Relaxed structures from a DFT study of these cases:
- interstitial B in W (Im-3m)
- a neutral W vacancy in W (Im-3m)
- B trapped at a vacancy in W (Im-3m)
- B migration by the interstitial mechanism in W (Im-3m)

They can include metastable forms, forms that only their symmetry keeps from distorting, and reference structures, such as a clean host or a free molecule. Many lattices were held, and may come from another functional. Learned potentials proposed many of the starting structures, and made any amorphous part.

A supercell (1 B and 108 W atoms), relaxed in r2SCAN:
109
Lattice="-9.5187 0 -9.5187 9.5187 -9.5187 0 -9.5187 -9.5187 0" pbc="T T T"
W -12.695 -12.694 -9.512
W -9.519 -12.698 -9.509
W -6.343 -12.694 -9.512
W -12.702 -9.519 -9.509
W -9.519 -9.519 -9.502
W -6.336 -9.519 -9.509
W -12.695 -6.343 -9.512
W -9.519 -6.339 -9.509
W -6.343 -6.343 -9.512
W -7.957 -17.475 -7.932
W -11.103 -14.292 -7.932
W -7.934 -14.293 -7.932
W -4.759 -14.278 -7.932
W -14.294 -11.103 -7.932
W -11.112 -11.11 -7.932
W -7.926 -11.11 -7.932
W -4.743 -11.103 -7.932
W -1.562 -11.081 -7.932
B -0.001 -9.519 -7.932
W -1.562 -7.956 -7.932
W -14.294 -7.934 -7.932
W -11.112 -7.928 -7.932
W -7.926 -7.928 -7.932
W -4.743 -7.934 -7.932
W -4.759 -4.759 -7.932
W -11.103 -4.745 -7.932
W -7.934 -4.745 -7.932
W -7.957 -1.563 -7.932
W -9.519 -12.698 -6.354
W -6.343 -12.694 -6.351
W -12.702 -9.519 -6.354
W -9.519 -9.519 -6.362
W -6.336 -9.519 -6.354
W -12.695 -6.343 -6.351
W -9.519 -6.339 -6.354
W -6.342 -6.343 -6.351
W -3.176 -3.176 -6.351
W -6.346 -15.864 -6.343
W -3.173 -12.692 -6.343
W 0 -12.687 -6.323
W -3.166 -9.519 -6.322
W 3.166 -9.519 -6.322
W 0 -6.35 -6.323
W -3.173 -6.345 -6.343
W -6.346 -3.173 -6.343
W 0 -9.519 -5.958
W -4.76 -17.448 -4.762
W -7.929 -14.278 -4.762
W -4.759 -14.278 -4.765
W -1.59 -14.278 -4.762
W -11.11 -11.11 -4.78
W -7.927 -11.11 -4.78
W -4.759 -11.108 -4.762
W -11.11 -7.927 -4.78
W -7.927 -7.927 -4.78
W -4.759 -7.929 -4.762
W -7.929 -4.759 -4.762
W -4.759 -4.759 -4.765
W -1.59 -4.759 -4.762
W -4.76 -1.59 -4.762
W -1.62 -11.139 -4.7
W 1.62 -11.139 -4.7
W -1.62 -7.898 -4.7
W 1.62 -7.898 -4.701
W -9.519 -9.519 -3.256
W -6.336 -15.855 -3.158
W -3.183 -15.855 -3.186
W -9.519 -12.701 -3.198
W -6.336 -12.701 -3.186
W -3.183 -12.701 -3.158
W -12.701 -9.519 -3.198
W -6.336 -9.519 -3.198
W -9.519 -6.336 -3.198
W -6.336 -6.336 -3.186
W -3.183 -6.336 -3.159
W -6.336 -3.183 -3.159
W -3.183 -3.183 -3.186
W 0 -12.701 -3.146
W -3.183 -9.519 -3.146
W 0 -9.519 -3.088
W 3.183 -9.519 -3.146
W 0 -6.336 -3.146
W -1.62 -17.417 -1.644
W -4.759 -14.278 -1.58
W -1.59 -14.278 -1.583
W 1.59 -14.278 -1.583
W -7.899 -11.139 -1.644
W -4.76 -11.108 -1.583
W -1.591 -11.11 -1.564
W 1.591 -11.11 -1.564
W 4.76 -11.108 -1.583
W -7.899 -7.898 -1.644
W -4.76 -7.929 -1.583
W -1.591 -7.927 -1.565
W 1.591 -7.927 -1.564
W 4.76 -7.929 -1.583
W -4.759 -4.759 -1.58
W -1.59 -4.759 -1.583
W 1.59 -4.759 -1.583
W -1.62 -1.621 -1.644
W -9.519 -9.519 -0.386
W -3.173 -15.864 -0.002
W 0 -15.869 -0.022
W -6.353 -9.519 -0.023
W 6.353 -9.519 -0.023
W -6.346 -6.345 -0.002
W -3.173 -3.173 -0.002
W 0 -3.168 -0.022
W 3.173 -3.173 -0.002

A supercell (107 W atoms), relaxed in r2SCAN:
107
Lattice="-9.5187 0 -9.5187 9.5187 -9.5187 0 -9.5187 -9.5187 0" pbc="T T T"
W -7.949 -17.464 -7.945
W -11.105 -14.276 -7.932
W -7.933 -14.276 -7.932
W -4.76 -14.278 -7.934
W -14.277 -11.105 -7.932
W -11.105 -11.105 -7.932
W -7.933 -11.105 -7.932
W -4.761 -11.105 -7.932
W -1.571 -11.093 -7.945
W -14.277 -7.933 -7.932
W -11.106 -7.933 -7.932
W -7.933 -7.933 -7.932
W -4.761 -7.933 -7.932
W -1.571 -7.945 -7.945
W -11.105 -4.763 -7.932
W -7.933 -4.763 -7.932
W -4.76 -4.76 -7.935
W -7.949 -1.574 -7.945
W -6.356 -15.875 -6.355
W -3.164 -12.682 -6.355
W -3.167 -9.519 -6.352
W 0 -9.519 -6.373
W -3.164 -6.356 -6.355
W -0.001 -6.351 -6.351
W -9.519 -3.168 -6.351
W -6.356 -3.163 -6.355
W -6.353 0 -6.352
W -3.179 -15.86 -6.34
W -9.519 -12.692 -6.345
W -6.341 -12.697 -6.34
W -12.693 -9.519 -6.345
W -9.519 -9.519 -6.34
W -6.346 -9.519 -6.345
W -9.519 -6.346 -6.345
W -6.341 -6.341 -6.34
W -3.179 -3.179 -6.34
W -4.76 -17.454 -4.759
W -7.935 -14.278 -4.759
W -4.76 -14.278 -4.759
W -1.585 -14.278 -4.759
W -11.105 -11.105 -4.762
W -7.933 -11.105 -4.762
W -4.76 -11.103 -4.759
W -1.587 -11.105 -4.756
W 1.586 -11.105 -4.756
W -11.105 -7.933 -4.762
W -7.933 -7.933 -4.762
W -4.76 -7.935 -4.759
W -1.587 -7.933 -4.756
W 1.586 -7.933 -4.756
W -7.935 -4.76 -4.759
W -4.76 -4.76 -4.759
W -1.585 -4.76 -4.759
W -4.76 -1.584 -4.759
W -6.341 -15.86 -3.178
W -3.164 -15.875 -3.163
W -6.356 -12.682 -3.163
W -3.179 -12.697 -3.178
W -0.001 -12.692 -3.173
W -6.353 -9.519 -3.167
W -3.174 -9.519 -3.173
W -0.001 -9.519 -3.178
W 3.173 -9.519 -3.173
W -9.519 -6.351 -3.168
W -6.356 -6.356 -3.163
W -3.179 -6.341 -3.178
W -0.001 -6.346 -3.173
W -6.341 -3.179 -3.178
W -3.164 -3.163 -3.163
W 0 -3.168 -3.167
W -3.166 0 -3.167
W -9.519 -9.519 -3.146
W -1.571 -17.464 -1.573
W -4.76 -14.278 -1.584
W -1.587 -14.276 -1.586
W 1.586 -14.275 -1.586
W -7.949 -11.093 -1.573
W -4.759 -11.105 -1.586
W -1.587 -11.105 -1.586
W 1.586 -11.105 -1.586
W 4.758 -11.105 -1.586
W -7.948 -7.945 -1.573
W -4.758 -7.933 -1.586
W -1.587 -7.933 -1.586
W 1.585 -7.933 -1.586
W 4.758 -7.933 -1.586
W -4.76 -4.76 -1.584
W -1.587 -4.762 -1.586
W 1.586 -4.762 -1.586
W -1.571 -1.574 -1.573
W -0.001 -15.892 0
W -3.174 -12.693 0
W -0.001 -12.697 0
W 3.173 -12.693 0
W -6.376 -9.519 0
W -3.181 -9.519 0
W -0.001 -9.519 0
W 3.18 -9.519 0
W 6.375 -9.519 0
W -6.353 -6.352 0
W 6.352 -6.352 0
W -3.174 -6.346 0
W -0.001 -6.341 0
W 3.173 -6.346 0
W -3.167 -3.167 0
W 3.165 -3.167 0
W -0.001 -3.146 0

A supercell (1 B and 107 W atoms), relaxed in r2SCAN:
108
Lattice="-9.5187 0 -9.5187 9.5187 -9.5187 0 -9.5187 -9.5187 0" pbc="T T T"
W -1.58 -11.084 -7.954
W -1.58 -7.954 -7.953
W -7.933 -17.459 -7.94
W -11.107 -14.283 -7.931
W -7.936 -14.278 -7.933
W -4.761 -14.281 -7.933
W -14.272 -11.106 -7.932
W -11.103 -11.108 -7.929
W -7.934 -11.107 -7.931
W -4.764 -11.11 -7.927
W -14.272 -7.933 -7.932
W -11.103 -7.93 -7.929
W -7.934 -7.931 -7.931
W -4.764 -7.928 -7.927
W -11.107 -4.755 -7.931
W -7.936 -4.76 -7.933
W -4.761 -4.758 -7.933
W -7.933 -1.579 -7.94
W -9.515 -15.873 -6.353
W -6.353 -15.874 -6.355
W -15.865 -9.519 -6.352
W -3.17 -9.519 -6.351
W 0.016 -9.519 -6.374
W -9.515 -3.165 -6.353
W -6.353 -3.164 -6.355
W -3.174 -15.861 -6.341
W -9.518 -12.694 -6.343
W -6.343 -12.697 -6.34
W -3.17 -12.688 -6.35
W -12.689 -9.519 -6.342
W -9.517 -9.519 -6.336
W -6.346 -9.519 -6.343
W -3.171 -6.35 -6.35
W -9.518 -6.344 -6.343
W -6.343 -6.341 -6.34
W -3.174 -3.177 -6.341
W -4.761 -17.453 -4.761
W -7.934 -14.278 -4.759
W -4.757 -14.278 -4.759
W -1.582 -14.278 -4.759
W -11.107 -11.106 -4.754
W -7.936 -11.104 -4.76
W -4.761 -11.104 -4.757
W -1.588 -11.106 -4.764
W 1.583 -11.104 -4.758
W -11.107 -7.932 -4.754
W -7.936 -7.934 -4.76
W -4.761 -7.934 -4.757
W -1.588 -7.932 -4.764
W 1.583 -7.934 -4.758
W -7.934 -4.76 -4.759
W -4.757 -4.76 -4.759
W -1.581 -4.76 -4.759
W -4.761 -1.586 -4.761
W -6.343 -15.86 -3.177
W -3.17 -15.869 -3.168
W -9.515 -12.684 -3.164
W -6.353 -12.683 -3.163
W -3.174 -12.696 -3.177
W 0.001 -12.694 -3.175
W -6.346 -9.519 -3.165
W -3.171 -9.519 -3.176
W 0.002 -9.519 -3.182
W 3.173 -9.519 -3.175
W 6.349 -9.519 -3.167
W -9.515 -6.354 -3.164
W -6.353 -6.356 -3.163
W -3.174 -6.342 -3.177
W 0.001 -6.344 -3.175
W -6.343 -3.178 -3.177
W -3.17 -3.169 -3.168
W -9.503 -9.519 -3.144
W -1.58 -17.473 -1.564
W -4.761 -14.276 -1.585
W -1.588 -14.283 -1.587
W 1.583 -14.278 -1.585
W -7.933 -11.097 -1.578
W -4.753 -11.106 -1.586
W -1.585 -11.108 -1.588
W 1.585 -11.107 -1.587
W 4.755 -11.11 -1.591
W -7.933 -7.941 -1.578
W -4.753 -7.933 -1.586
W -1.585 -7.93 -1.588
W 1.585 -7.931 -1.587
W 4.755 -7.928 -1.591
W -4.761 -4.762 -1.585
W -1.588 -4.755 -1.587
W 1.583 -4.76 -1.585
W -1.58 -1.565 -1.564
W 0.016 -15.894 0.001
W -6.346 -12.685 0.001
W -3.17 -12.695 0.001
W 0.002 -12.702 0.001
W 3.173 -12.695 0.001
W 6.349 -12.686 0.001
W -6.362 -9.519 0.001
W -3.177 -9.519 0.001
W -0.003 -9.519 0.001
W 3.171 -9.519 0.001
W 6.307 -9.519 0.001
B 8.75 -9.519 0
W -6.346 -6.353 0.001
W 6.349 -6.352 0.001
W -3.171 -6.343 0
W 0.002 -6.336 0.001
W 3.173 -6.343 0.001
W 0.016 -3.144 0.001
